Relaxed structures from a DFT study of C at the Σ9 (221)[1-10] symmetric tilt grain boundary in bcc Mo

They can include metastable forms and reference structures, such as a clean host or a free molecule. Learned potentials proposed many of the starting structures, and made any amorphous part.

A periodic cell (1 C and 144 Mo atoms), relaxed in r2SCAN with the first 21 atoms held:
145
Lattice="6.6838 6.6838 0 -6.6838 6.6838 0 0 0 25.7116" pbc="T T T"
Mo -2.228 5.874 0.525
Mo 2.228 5.874 0.525
Mo 0 12.558 0.525
Mo 0 4.36 0.55
Mo -2.228 11.044 0.55
Mo 2.228 11.044 0.55
Mo -2.228 2.847 0.97
Mo 2.228 2.847 0.97
Mo 0 9.531 0.97
Mo 0 1.44 1.784
Mo -2.228 8.124 1.784
Mo 2.228 8.124 1.784
Mo -2.228 5.255 23.908
Mo 2.228 5.255 23.908
Mo 0 11.939 23.908
Mo -4.456 6.87 24.622
Mo 0 6.87 24.622
Mo 4.456 6.87 24.622
Mo 0 1.664 24.924
Mo -2.228 8.348 24.924
Mo 2.228 8.348 24.924
Mo -4.458 6.612 2.275
Mo -0.003 6.614 2.275
Mo 4.454 6.613 2.274
Mo -2.232 5.049 2.837
Mo 2.223 5.049 2.839
Mo -0.007 11.733 2.838
Mo -0.006 3.601 3.246
Mo -2.233 10.285 3.247
Mo 2.224 10.285 3.247
Mo -4.461 8.804 3.802
Mo -0.003 8.806 3.804
Mo 4.45 8.805 3.8
Mo -0.007 0.65 4.362
Mo -2.234 7.337 4.365
Mo 2.218 7.335 4.363
Mo -4.463 5.833 4.871
Mo -0.009 5.835 4.872
Mo 4.447 5.833 4.874
Mo -2.238 4.344 5.386
Mo 2.217 4.343 5.383
Mo -0.01 11.025 5.386
Mo -0.014 2.86 5.911
Mo -2.234 9.542 5.914
Mo 2.218 9.545 5.919
Mo -4.466 8.06 6.435
Mo -0.011 8.063 6.442
Mo 4.438 8.055 6.426
Mo -2.235 6.572 6.971
Mo 2.211 6.572 6.971
Mo -0.01 13.25 6.968
Mo -4.466 5.087 7.491
Mo -0.011 5.09 7.496
Mo 4.448 5.085 7.496
Mo -2.24 3.601 8.011
Mo 2.217 3.601 7.991
Mo -0.018 10.283 8.019
Mo -0.047 2.111 8.504
Mo -2.238 8.807 8.54
Mo 2.221 8.803 8.529
Mo -4.46 7.288 9.06
Mo -0.026 7.32 9.092
Mo 4.439 7.295 9.059
Mo -2.236 5.836 9.593
Mo 2.213 5.826 9.578
Mo -0.009 12.511 9.585
Mo -0.021 4.373 10.146
Mo 2.229 11.031 10.143
Mo -2.24 11.024 10.208
Mo 2.087 2.808 10.519
Mo -2.24 2.88 10.636
Mo 0.043 9.555 10.641
Mo -0.033 1.433 11.045
Mo 2.226 8.11 11.056
Mo -2.261 8.2 11.119
Mo -4.47 6.494 11.738
Mo 4.467 6.586 11.741
Mo 0.01 6.52 11.754
C -3.101 10.022 11.948
Mo -2.231 5.038 12.08
Mo 2.269 5.023 12.068
Mo 0.016 11.72 12.072
Mo 0.009 0.795 13.386
Mo -2.213 2.323 13.416
Mo 2.234 2.3 13.379
Mo -2.198 7.396 13.41
Mo 2.252 7.496 13.392
Mo 0.05 8.989 13.415
Mo 0.019 3.827 13.823
Mo -2.197 10.491 13.824
Mo 2.245 10.514 13.834
Mo -2.204 5.205 14.674
Mo 2.236 5.239 14.656
Mo 0.031 11.916 14.654
Mo -4.436 6.746 15.134
Mo 0.02 6.741 15.145
Mo 4.479 6.731 15.137
Mo 0.016 1.621 15.697
Mo -2.213 8.315 15.688
Mo 2.246 8.303 15.714
Mo -2.213 3.06 16.123
Mo 2.245 3.071 16.107
Mo 0.02 9.754 16.119
Mo -4.44 4.549 16.676
Mo 0.019 4.549 16.674
Mo 4.471 4.554 16.672
Mo -2.217 6.02 17.239
Mo 2.24 6.025 17.234
Mo 0.018 12.707 17.229
Mo -4.439 7.528 17.737
Mo 0.01 7.528 17.74
Mo 4.471 7.526 17.739
Mo 0.013 2.333 18.252
Mo -2.217 9.021 18.252
Mo 2.24 9.018 18.257
Mo -2.215 3.819 18.786
Mo 2.238 3.818 18.783
Mo 0.011 10.503 18.782
Mo -4.448 5.303 19.306
Mo 0.011 5.301 19.305
Mo 4.465 5.303 19.301
Mo 0.01 0.112 19.838
Mo -2.219 6.797 19.84
Mo 2.236 6.796 19.839
Mo -4.447 8.28 20.36
Mo 0.008 8.279 20.361
Mo 4.465 8.278 20.362
Mo 0.007 3.09 20.876
Mo -2.221 9.774 20.874
Mo 2.235 9.774 20.876
Mo -2.222 4.565 21.394
Mo 2.235 4.566 21.393
Mo 0.005 11.249 21.394
Mo -4.451 6.066 21.94
Mo 0.004 6.066 21.94
Mo 4.46 6.067 21.939
Mo -2.225 7.544 22.45
Mo 0.005 0.859 22.45
Mo 2.232 7.543 22.451
Mo -2.225 2.341 23.016
Mo 2.231 2.341 23.014
Mo 0.003 9.025 23.014
Mo 0.002 3.826 23.497
Mo -2.226 10.51 23.498
Mo 2.229 10.51 23.498

A slab (1 C and 144 Mo atoms), relaxed in r2SCAN with the first 21 atoms held:
145
Lattice="6.6838 6.6838 0 -6.6838 6.6838 0 0 0 37.46" pbc="T T F"
Mo -2.228 5.254 17.166
Mo 2.228 5.254 17.166
Mo 0 11.938 17.166
Mo -4.456 6.879 17.912
Mo 0 6.879 17.912
Mo 4.456 6.879 17.912
Mo 0 1.674 18.195
Mo -2.228 8.359 18.195
Mo 2.228 8.358 18.195
Mo 0 4.345 19.529
Mo -2.228 5.859 19.489
Mo 2.228 5.86 19.489
Mo -2.228 11.029 19.529
Mo 2.228 11.029 19.529
Mo 0 12.543 19.489
Mo -2.228 2.831 19.951
Mo 2.228 2.831 19.951
Mo 0 9.515 19.951
Mo 0 1.417 20.765
Mo -2.228 8.102 20.765
Mo 2.228 8.101 20.765
Mo 0 0.93 6.495
Mo -2.228 7.614 6.494
Mo 2.228 7.614 6.495
Mo -2.228 2.351 6.952
Mo 2.228 2.351 6.952
Mo 0 9.035 6.952
Mo 0 3.865 7.424
Mo -2.228 10.549 7.424
Mo 2.228 10.549 7.424
Mo -2.228 5.331 7.859
Mo 2.228 5.332 7.859
Mo 0 12.015 7.859
Mo -4.456 6.793 8.3
Mo 0 6.793 8.3
Mo 4.456 6.793 8.3
Mo 0 1.589 8.869
Mo -2.228 8.273 8.869
Mo 2.228 8.273 8.869
Mo -2.228 3.067 9.407
Mo 2.228 3.067 9.407
Mo 0 9.75 9.407
Mo -4.456 4.557 9.911
Mo 0 4.557 9.911
Mo 4.456 4.557 9.911
Mo -2.228 6.05 10.451
Mo 2.228 6.05 10.451
Mo 0 12.734 10.451
Mo -4.456 7.54 10.978
Mo 0 7.54 10.978
Mo 4.456 7.54 10.978
Mo 0 2.345 11.539
Mo -2.228 9.029 11.539
Mo 2.228 9.029 11.539
Mo -2.228 3.833 12.051
Mo 2.228 3.834 12.051
Mo 0 10.517 12.051
Mo -4.456 5.326 12.56
Mo 0 5.326 12.56
Mo 4.456 5.326 12.56
Mo 0 0.123 13.099
Mo -2.228 6.807 13.099
Mo 2.228 6.807 13.099
Mo -4.456 8.284 13.627
Mo 0 8.284 13.628
Mo 4.456 8.284 13.627
Mo 0 3.094 14.129
Mo -2.228 9.778 14.13
Mo 2.228 9.778 14.129
Mo -2.228 4.568 14.645
Mo 2.228 4.568 14.645
Mo 0 11.252 14.645
Mo -4.456 6.06 15.197
Mo 0 6.06 15.197
Mo 4.456 6.059 15.197
Mo 0 0.858 15.712
Mo -2.228 7.543 15.713
Mo 2.228 7.542 15.712
Mo -2.228 2.339 16.265
Mo 2.228 2.339 16.265
Mo 0 9.023 16.265
Mo 0 3.828 16.749
Mo -2.228 10.512 16.749
Mo 2.228 10.512 16.749
Mo -4.456 6.59 21.266
Mo 0.001 6.591 21.266
Mo 4.456 6.59 21.267
Mo -2.228 5.027 21.813
Mo 2.227 5.027 21.814
Mo 0.002 11.711 21.814
Mo -0.001 3.575 22.23
Mo -2.228 10.26 22.233
Mo 2.229 10.259 22.23
Mo -4.455 8.779 22.791
Mo -0.001 8.779 22.791
Mo 4.456 8.78 22.792
Mo 0.005 0.629 23.348
Mo -2.228 7.316 23.346
Mo 2.223 7.313 23.348
Mo 4.456 5.815 23.847
Mo -4.451 5.812 23.851
Mo -0.004 5.812 23.851
Mo -2.228 4.328 24.365
Mo 2.224 4.326 24.362
Mo 0.004 11.01 24.362
Mo 0.004 2.847 24.893
Mo -2.228 9.533 24.889
Mo 2.225 9.531 24.893
Mo -4.45 8.04 25.418
Mo -0.005 8.04 25.418
Mo 4.456 8.04 25.403
Mo 2.216 6.549 25.931
Mo 0.012 13.233 25.931
Mo -2.228 6.549 25.955
Mo -4.443 5.066 26.503
Mo -0.012 5.067 26.503
Mo 4.456 5.064 26.478
Mo -2.228 3.575 26.977
Mo 2.219 3.579 27.017
Mo 0.009 10.263 27.017
Mo 0.009 2.07 27.531
Mo -2.228 8.77 27.545
Mo 2.22 8.754 27.531
Mo 4.456 7.247 28.029
Mo -4.44 7.286 28.084
Mo -0.016 7.286 28.084
Mo -2.228 5.772 28.635
Mo 2.213 5.814 28.603
Mo 0.015 12.498 28.603
Mo -2.228 11.044 29.145
Mo -0.019 4.322 29.196
Mo 2.248 11.006 29.196
Mo -2.228 2.775 29.496
Mo 2.182 2.885 29.596
Mo 0.046 9.569 29.597
Mo 0 1.376 30.063
Mo 2.228 8.059 30.063
Mo -2.228 8.329 30.074
Mo -4.402 6.522 30.523
Mo -0.053 6.523 30.523
Mo 4.456 6.575 30.522
C -2.228 6.481 30.892
Mo 2.251 5.144 30.976
Mo -0.023 11.828 30.976
Mo -2.228 4.56 31.155

A slab (1 C and 144 Mo atoms), relaxed in r2SCAN with the first 21 atoms held:
145
Lattice="6.6838 6.6838 0 -6.6838 6.6838 0 0 0 37.46" pbc="T T F"
Mo -2.228 5.254 17.166
Mo 2.228 5.254 17.166
Mo 0 11.938 17.166
Mo -4.456 6.879 17.912
Mo 0 6.879 17.912
Mo 4.456 6.879 17.912
Mo 0 1.674 18.195
Mo -2.228 8.359 18.195
Mo 2.228 8.358 18.195
Mo 0 4.345 19.529
Mo -2.228 5.859 19.489
Mo 2.228 5.86 19.489
Mo -2.228 11.029 19.529
Mo 2.228 11.029 19.529
Mo 0 12.543 19.489
Mo -2.228 2.831 19.951
Mo 2.228 2.831 19.951
Mo 0 9.515 19.951
Mo 0 1.417 20.765
Mo -2.228 8.102 20.765
Mo 2.228 8.101 20.765
Mo 0 0.93 6.494
Mo -2.228 7.614 6.494
Mo 2.228 7.614 6.494
Mo -2.228 2.351 6.952
Mo 2.228 2.351 6.952
Mo 0 9.035 6.952
Mo 0 3.866 7.424
Mo -2.228 10.55 7.424
Mo 2.228 10.55 7.424
Mo -2.228 5.332 7.859
Mo 2.228 5.332 7.859
Mo 0 12.016 7.859
Mo -4.456 6.793 8.299
Mo 0 6.793 8.299
Mo 4.456 6.793 8.299
Mo 0 1.589 8.868
Mo -2.228 8.273 8.868
Mo 2.228 8.273 8.868
Mo -2.228 3.067 9.406
Mo 2.228 3.067 9.406
Mo 0 9.751 9.406
Mo -4.456 4.557 9.911
Mo 0 4.557 9.911
Mo 4.456 4.558 9.911
Mo -2.228 6.05 10.45
Mo 2.228 6.051 10.45
Mo 0 12.734 10.45
Mo -4.456 7.54 10.977
Mo 0 7.54 10.977
Mo 4.456 7.54 10.977
Mo 0 2.345 11.538
Mo -2.228 9.029 11.538
Mo 2.228 9.029 11.538
Mo -2.228 3.834 12.051
Mo 2.228 3.834 12.051
Mo 0 10.518 12.051
Mo -4.456 5.326 12.56
Mo 0 5.326 12.56
Mo 4.456 5.327 12.56
Mo 0 0.124 13.099
Mo -2.228 6.807 13.098
Mo 2.228 6.807 13.099
Mo -4.456 8.285 13.627
Mo 0 8.285 13.627
Mo 4.456 8.284 13.627
Mo 0 3.095 14.129
Mo -2.228 9.778 14.129
Mo 2.228 9.778 14.129
Mo -2.228 4.568 14.645
Mo 2.228 4.569 14.645
Mo 0 11.252 14.645
Mo -4.456 6.06 15.197
Mo 0 6.06 15.197
Mo 4.456 6.06 15.197
Mo 0 0.858 15.712
Mo -2.228 7.542 15.712
Mo 2.228 7.542 15.712
Mo -2.228 2.339 16.265
Mo 2.228 2.339 16.265
Mo 0 9.023 16.265
Mo 0 3.828 16.749
Mo -2.228 10.511 16.748
Mo 2.228 10.512 16.749
Mo -4.456 6.592 21.267
Mo 0 6.592 21.267
Mo 4.456 6.591 21.265
Mo -2.228 5.026 21.814
Mo 2.231 5.025 21.813
Mo -0.003 11.709 21.813
Mo 0.002 3.576 22.232
Mo -2.228 10.259 22.23
Mo 2.227 10.26 22.232
Mo -4.457 8.778 22.792
Mo 0.002 8.778 22.792
Mo 4.456 8.778 22.795
Mo -0.001 0.629 23.348
Mo -2.228 7.315 23.347
Mo 2.229 7.312 23.348
Mo -4.459 5.81 23.846
Mo 0.004 5.81 23.846
Mo 4.456 5.811 23.854
Mo -2.228 4.329 24.363
Mo 2.23 4.323 24.365
Mo -0.001 11.007 24.365
Mo 0.004 2.846 24.898
Mo -2.228 9.53 24.899
Mo 2.224 9.53 24.898
Mo -4.458 8.038 25.415
Mo 0.003 8.038 25.415
Mo 4.456 8.047 25.404
Mo -2.228 6.548 25.923
Mo 2.23 6.544 25.941
Mo -0.002 13.228 25.941
Mo -4.466 5.061 26.49
Mo 0.011 5.061 26.49
Mo 4.456 5.057 26.484
Mo -2.228 3.582 27.014
Mo 2.236 3.569 27.017
Mo -0.008 10.252 27.017
Mo -0.001 2.087 27.545
Mo -2.228 8.744 27.534
Mo 2.229 8.771 27.545
Mo 4.456 7.298 28.008
Mo -4.464 7.251 28.059
Mo 0.009 7.251 28.059
Mo -2.228 5.805 28.586
Mo 2.258 5.804 28.627
Mo -0.03 12.487 28.628
Mo 0.025 4.325 29.172
Mo -2.228 10.939 29.191
Mo 2.203 11.009 29.172
Mo 2.209 2.833 29.589
Mo -2.228 2.928 29.592
Mo 0.019 9.517 29.589
Mo -2.227 8.042 30.034
Mo 0.02 1.404 30.061
Mo 2.209 8.088 30.061
Mo -4.423 6.542 30.517
Mo -0.032 6.542 30.517
Mo 4.456 6.842 30.492
Mo 2.458 5.028 31.037
Mo -2.228 5.126 30.98
Mo -0.229 11.711 31.038
C 4.456 4.93 31.338

A slab (1 C and 143 Mo atoms), relaxed in r2SCAN with the first 21 atoms held:
144
Lattice="6.6838 6.6838 0 -6.6838 6.6838 0 0 0 37.46" pbc="T T F"
Mo -2.228 5.254 17.166
Mo 2.228 5.254 17.166
Mo 0 11.938 17.166
Mo -4.456 6.879 17.912
Mo 0 6.879 17.912
Mo 4.456 6.879 17.912
Mo 0 1.674 18.195
Mo -2.228 8.359 18.195
Mo 2.228 8.358 18.195
Mo 0 4.345 19.529
Mo -2.228 5.859 19.489
Mo 2.228 5.86 19.489
Mo -2.228 11.029 19.529
Mo 2.228 11.029 19.529
Mo 0 12.543 19.489
Mo -2.228 2.831 19.951
Mo 2.228 2.831 19.951
Mo 0 9.515 19.951
Mo 0 1.417 20.765
Mo -2.228 8.102 20.765
Mo 2.228 8.101 20.765
Mo 0 0.929 6.494
Mo -2.228 7.613 6.494
Mo 2.228 7.613 6.494
Mo -2.228 2.35 6.952
Mo 2.228 2.35 6.952
Mo 0 9.034 6.952
Mo 0 3.865 7.424
Mo -2.228 10.549 7.424
Mo 2.228 10.549 7.424
Mo -2.228 5.331 7.859
Mo 2.228 5.331 7.859
Mo 0 12.015 7.859
Mo -4.456 6.792 8.3
Mo 0 6.792 8.299
Mo 4.456 6.792 8.3
Mo 0 1.588 8.869
Mo -2.228 8.272 8.869
Mo 2.228 8.272 8.869
Mo -2.228 3.066 9.407
Mo 2.228 3.066 9.407
Mo 0 9.75 9.407
Mo -4.456 4.557 9.911
Mo 0 4.557 9.911
Mo 4.456 4.557 9.911
Mo -2.228 6.05 10.451
Mo 2.228 6.05 10.45
Mo 0 12.734 10.45
Mo -4.456 7.539 10.978
Mo 0 7.539 10.978
Mo 4.456 7.539 10.978
Mo 0 2.344 11.538
Mo -2.228 9.028 11.538
Mo 2.228 9.028 11.538
Mo -2.228 3.833 12.051
Mo 2.228 3.833 12.051
Mo 0 10.517 12.051
Mo -4.456 5.326 12.56
Mo 0 5.326 12.56
Mo 4.456 5.326 12.56
Mo 0 0.123 13.099
Mo -2.228 6.807 13.099
Mo 2.228 6.807 13.099
Mo -4.456 8.284 13.627
Mo 0 8.284 13.627
Mo 4.456 8.284 13.627
Mo 0 3.094 14.129
Mo -2.228 9.778 14.129
Mo 2.228 9.778 14.129
Mo -2.228 4.568 14.645
Mo 2.228 4.568 14.645
Mo 0 11.252 14.645
Mo -4.455 6.059 15.197
Mo 0 6.059 15.197
Mo 4.456 6.059 15.197
Mo 0 0.858 15.713
Mo -2.228 7.542 15.712
Mo 2.228 7.542 15.712
Mo -2.228 2.339 16.264
Mo 2.228 2.339 16.264
Mo 0 9.023 16.265
Mo 0 3.828 16.749
Mo -2.227 10.511 16.749
Mo 2.228 10.511 16.749
Mo -4.454 6.588 21.265
Mo 0 6.591 21.267
Mo 4.455 6.588 21.265
Mo -2.23 5.024 21.813
Mo 2.231 5.024 21.813
Mo 0.001 11.71 21.815
Mo 0 3.577 22.233
Mo -2.224 10.259 22.228
Mo 2.225 10.259 22.228
Mo -4.458 8.778 22.796
Mo 0.001 8.778 22.79
Mo 4.459 8.778 22.796
Mo 0 0.63 23.339
Mo -2.231 7.311 23.347
Mo 2.232 7.311 23.347
Mo 0.001 5.805 23.842
Mo -4.462 5.811 23.852
Mo 4.463 5.811 23.852
Mo -2.236 4.324 24.358
Mo 2.237 4.324 24.358
Mo 0.001 11.011 24.372
Mo 0.001 2.841 24.893
Mo -2.225 9.525 24.89
Mo 2.227 9.525 24.89
Mo -4.464 8.039 25.41
Mo 0.001 8.038 25.406
Mo 4.465 8.039 25.41
Mo -2.233 6.55 25.936
Mo 2.234 6.55 25.936
Mo 0.001 13.228 25.964
Mo -4.472 5.062 26.496
Mo 0.001 5.055 26.465
Mo 4.473 5.062 26.496
Mo -2.237 3.57 27.002
Mo 2.239 3.57 27.002
Mo 0.001 10.235 27.005
Mo -2.232 8.75 27.528
Mo 2.233 8.75 27.528
Mo 0.001 2.08 27.565
Mo -4.472 7.285 28.078
Mo 0.001 7.282 28.052
Mo 4.474 7.285 28.078
Mo -2.239 5.798 28.6
Mo 2.24 5.798 28.6
Mo 0.001 12.44 28.76
Mo 0.001 4.356 29.099
Mo -2.212 10.991 29.112
Mo 2.214 10.991 29.112
Mo 0.001 9.482 29.533
Mo -2.293 2.877 29.598
Mo 2.295 2.877 29.598
Mo -2.219 8.037 30.032
Mo 2.221 8.037 30.032
Mo 0.001 1.795 30.2
Mo 0.001 6.524 30.521
Mo -4.542 6.572 30.467
Mo 4.544 6.572 30.467
C 0.002 13.239 30.695
Mo -2.183 5.092 30.961
Mo 2.186 5.092 30.961

A slab (1 C and 144 Mo atoms), relaxed in r2SCAN with the first 21 atoms held:
145
Lattice="6.6838 6.6838 0 -6.6838 6.6838 0 0 0 37.46" pbc="T T F"
Mo -2.228 5.254 17.166
Mo 2.228 5.254 17.166
Mo 0 11.938 17.166
Mo -4.456 6.879 17.912
Mo 0 6.879 17.912
Mo 4.456 6.879 17.912
Mo 0 1.674 18.195
Mo -2.228 8.359 18.195
Mo 2.228 8.358 18.195
Mo 0 4.345 19.529
Mo -2.228 5.859 19.489
Mo 2.228 5.86 19.489
Mo -2.228 11.029 19.529
Mo 2.228 11.029 19.529
Mo 0 12.543 19.489
Mo -2.228 2.831 19.951
Mo 2.228 2.831 19.951
Mo 0 9.515 19.951
Mo 0 1.417 20.765
Mo -2.228 8.102 20.765
Mo 2.228 8.101 20.765
Mo 0.004 1.022 6.493
Mo -1.968 7.471 6.456
Mo 2.234 7.624 6.493
C -0.786 5.791 6.597
Mo 2.224 2.395 6.919
Mo 0.024 9.073 6.946
Mo -2.239 2.331 6.965
Mo -0.045 4.009 7.282
Mo -2.23 10.528 7.398
Mo 2.176 10.549 7.428
Mo 2.295 5.356 7.85
Mo -2.371 5.238 7.918
Mo -0.009 12.026 7.853
Mo -4.455 6.837 8.265
Mo 0.043 6.808 8.328
Mo 4.47 6.8 8.298
Mo -2.21 8.253 8.848
Mo 0.013 1.609 8.874
Mo 2.238 8.29 8.889
Mo -2.212 3.053 9.415
Mo 2.212 3.082 9.362
Mo -0.005 9.761 9.425
Mo -4.49 4.567 9.941
Mo -0.001 4.568 9.899
Mo 4.457 4.555 9.909
Mo 0.001 12.75 10.439
Mo 2.238 6.049 10.453
Mo -2.232 6.06 10.462
Mo -0.001 7.544 10.994
Mo 4.459 7.54 10.987
Mo -4.45 7.552 10.964
Mo 0.004 2.353 11.533
Mo -2.237 9.035 11.518
Mo 2.231 9.03 11.539
Mo 2.224 3.839 12.042
Mo -2.227 3.841 12.052
Mo -0.006 10.517 12.06
Mo -4.463 5.329 12.56
Mo 0.003 5.331 12.557
Mo 4.461 5.328 12.556
Mo 0.003 0.13 13.094
Mo -2.233 6.809 13.102
Mo 2.227 6.809 13.103
Mo -4.455 8.288 13.623
Mo -0.004 8.287 13.623
Mo 4.457 8.286 13.629
Mo 0.001 3.098 14.127
Mo -2.233 9.779 14.131
Mo 2.229 9.78 14.132
Mo -2.229 4.572 14.642
Mo 2.23 4.571 14.64
Mo -0.003 11.254 14.648
Mo -4.459 6.062 15.198
Mo -0.001 6.062 15.199
Mo 4.458 6.062 15.197
Mo 0.001 0.862 15.711
Mo -2.228 7.545 15.712
Mo 2.226 7.544 15.712
Mo -2.227 2.34 16.269
Mo 2.226 2.34 16.268
Mo 0 9.024 16.266
Mo 0.001 3.83 16.747
Mo -2.231 10.513 16.75
Mo 2.23 10.513 16.749
Mo -4.456 6.591 21.269
Mo 0 6.59 21.27
Mo 4.455 6.59 21.27
Mo -2.228 5.025 21.813
Mo 2.228 5.025 21.813
Mo 0 11.709 21.813
Mo 0 3.574 22.231
Mo -2.228 10.258 22.231
Mo 2.228 10.258 22.231
Mo -4.456 8.778 22.796
Mo 0 8.778 22.796
Mo 4.456 8.778 22.796
Mo -0.001 0.629 23.349
Mo -2.229 7.313 23.349
Mo 2.227 7.312 23.35
Mo -4.457 5.81 23.847
Mo -0.001 5.81 23.847
Mo 4.455 5.81 23.848
Mo -2.229 4.325 24.363
Mo 2.227 4.325 24.363
Mo -0.001 11.009 24.363
Mo -0.001 2.848 24.899
Mo -2.229 9.532 24.899
Mo 2.227 9.532 24.899
Mo -4.457 8.041 25.414
Mo -0.001 8.041 25.414
Mo 4.455 8.041 25.414
Mo -2.229 6.549 25.932
Mo 2.227 6.549 25.932
Mo -0.001 13.233 25.932
Mo -4.457 5.06 26.487
Mo -0.001 5.06 26.486
Mo 4.455 5.06 26.487
Mo -2.229 3.569 27.019
Mo 2.227 3.569 27.019
Mo -0.001 10.253 27.019
Mo -0.001 2.081 27.551
Mo -2.229 8.765 27.551
Mo 2.227 8.765 27.551
Mo -4.457 7.27 28.061
Mo -0.001 7.27 28.062
Mo 4.455 7.27 28.061
Mo -2.229 5.794 28.597
Mo 2.227 5.794 28.597
Mo -0.001 12.478 28.597
Mo -0.001 4.312 29.168
Mo -2.229 10.997 29.168
Mo 2.226 10.996 29.168
Mo -2.229 2.855 29.607
Mo 2.227 2.855 29.607
Mo -0.001 9.539 29.607
Mo -0.001 1.388 30.043
Mo -2.229 8.072 30.043
Mo 2.227 8.072 30.043
Mo -4.457 6.56 30.514
Mo -0.002 6.561 30.514
Mo 4.454 6.561 30.514
Mo -2.229 5.133 30.97
Mo 2.226 5.133 30.97
Mo -0.002 11.817 30.97

A slab (1 C and 144 Mo atoms), relaxed in r2SCAN with the first 21 atoms held:
145
Lattice="6.6838 6.6838 0 -6.6838 6.6838 0 0 0 37.46" pbc="T T F"
Mo -2.228 5.254 17.166
Mo 2.228 5.254 17.166
Mo 0 11.938 17.166
Mo -4.456 6.879 17.912
Mo 0 6.879 17.912
Mo 4.456 6.879 17.912
Mo 0 1.674 18.195
Mo -2.228 8.359 18.195
Mo 2.228 8.358 18.195
Mo 0 4.345 19.529
Mo -2.228 5.859 19.489
Mo 2.228 5.86 19.489
Mo -2.228 11.029 19.529
Mo 2.228 11.029 19.529
Mo 0 12.543 19.489
Mo -2.228 2.831 19.951
Mo 2.228 2.831 19.951
Mo 0 9.515 19.951
Mo 0 1.417 20.765
Mo -2.228 8.102 20.765
Mo 2.228 8.101 20.765
C -1.551 9.313 5.797
Mo -2.354 7.679 6.396
Mo 0.008 0.895 6.507
Mo 2.309 7.597 6.47
Mo 2.119 2.336 6.943
Mo 0.173 9.073 6.885
Mo -2.229 2.332 6.961
Mo -2.218 10.493 7.338
Mo -0.017 3.875 7.417
Mo 2.278 10.594 7.394
Mo -2.221 5.288 7.885
Mo 2.2 5.332 7.857
Mo 0.017 12.005 7.886
Mo -0.049 6.802 8.249
Mo -4.446 6.807 8.328
Mo 4.453 6.754 8.329
Mo -0.007 1.584 8.885
Mo -2.236 8.289 8.87
Mo 2.233 8.262 8.867
Mo -2.235 3.062 9.415
Mo 2.22 3.079 9.41
Mo 0.012 9.77 9.395
Mo -4.456 4.548 9.922
Mo 0.001 4.557 9.925
Mo 4.445 4.564 9.935
Mo 2.215 6.051 10.44
Mo -2.227 6.054 10.458
Mo 0.001 12.728 10.454
Mo -4.454 7.539 10.988
Mo -0.006 7.542 10.955
Mo 4.453 7.539 10.983
Mo -0.004 2.346 11.541
Mo -2.23 9.037 11.53
Mo 2.227 9.027 11.536
Mo 0 10.511 12.047
Mo -2.229 3.835 12.053
Mo 2.223 3.832 12.055
Mo 4.451 5.322 12.546
Mo -4.458 5.327 12.565
Mo 0 5.328 12.56
Mo -0.001 0.122 13.104
Mo -2.227 6.809 13.095
Mo 2.223 6.807 13.095
Mo -4.455 8.287 13.626
Mo -0.002 8.286 13.623
Mo 4.454 8.282 13.631
Mo -0.003 3.095 14.134
Mo -2.228 9.779 14.13
Mo 2.227 9.778 14.129
Mo -2.23 4.569 14.647
Mo 2.229 4.571 14.646
Mo -0.004 11.255 14.643
Mo -4.454 6.061 15.2
Mo -0.002 6.062 15.197
Mo 4.454 6.064 15.202
Mo 0.001 0.859 15.713
Mo -2.228 7.545 15.711
Mo 2.226 7.543 15.712
Mo -2.228 2.34 16.27
Mo 2.228 2.341 16.267
Mo 0 9.024 16.268
Mo 0 3.828 16.748
Mo -2.227 10.512 16.749
Mo 2.226 10.512 16.747
Mo -4.456 6.59 21.27
Mo 0 6.591 21.269
Mo 4.456 6.591 21.269
Mo -2.228 5.025 21.813
Mo 2.228 5.025 21.813
Mo 0 11.709 21.813
Mo 0 3.574 22.231
Mo -2.228 10.258 22.231
Mo 2.228 10.258 22.231
Mo -4.456 8.778 22.796
Mo 0 8.778 22.796
Mo 4.456 8.778 22.796
Mo 0 0.629 23.35
Mo -2.228 7.313 23.349
Mo 2.228 7.313 23.349
Mo -4.456 5.81 23.847
Mo 0 5.81 23.847
Mo 4.456 5.81 23.847
Mo -2.228 4.325 24.363
Mo 2.228 4.325 24.363
Mo 0 11.009 24.363
Mo 0 2.848 24.899
Mo -2.228 9.532 24.899
Mo 2.228 9.532 24.899
Mo -4.456 8.042 25.414
Mo 0 8.042 25.414
Mo 4.456 8.042 25.414
Mo -2.228 6.549 25.931
Mo 2.228 6.549 25.931
Mo 0 13.233 25.931
Mo -4.456 5.06 26.486
Mo 0 5.06 26.486
Mo 4.456 5.061 26.486
Mo -2.228 3.57 27.018
Mo 2.228 3.57 27.018
Mo 0 10.254 27.018
Mo 0 2.081 27.55
Mo -2.228 8.765 27.551
Mo 2.228 8.765 27.551
Mo -4.456 7.27 28.061
Mo 0 7.27 28.061
Mo 4.456 7.27 28.061
Mo -2.228 5.794 28.597
Mo 2.228 5.795 28.597
Mo 0 12.478 28.597
Mo 0 4.313 29.167
Mo -2.228 10.997 29.168
Mo 2.228 10.997 29.168
Mo -2.228 2.855 29.606
Mo 2.228 2.855 29.606
Mo 0 9.539 29.606
Mo 0 1.388 30.042
Mo -2.228 8.072 30.042
Mo 2.228 8.072 30.042
Mo -4.456 6.561 30.512
Mo 0 6.561 30.513
Mo 4.456 6.561 30.513
Mo -2.228 5.134 30.969
Mo 2.228 5.134 30.969
Mo 0 11.818 30.969
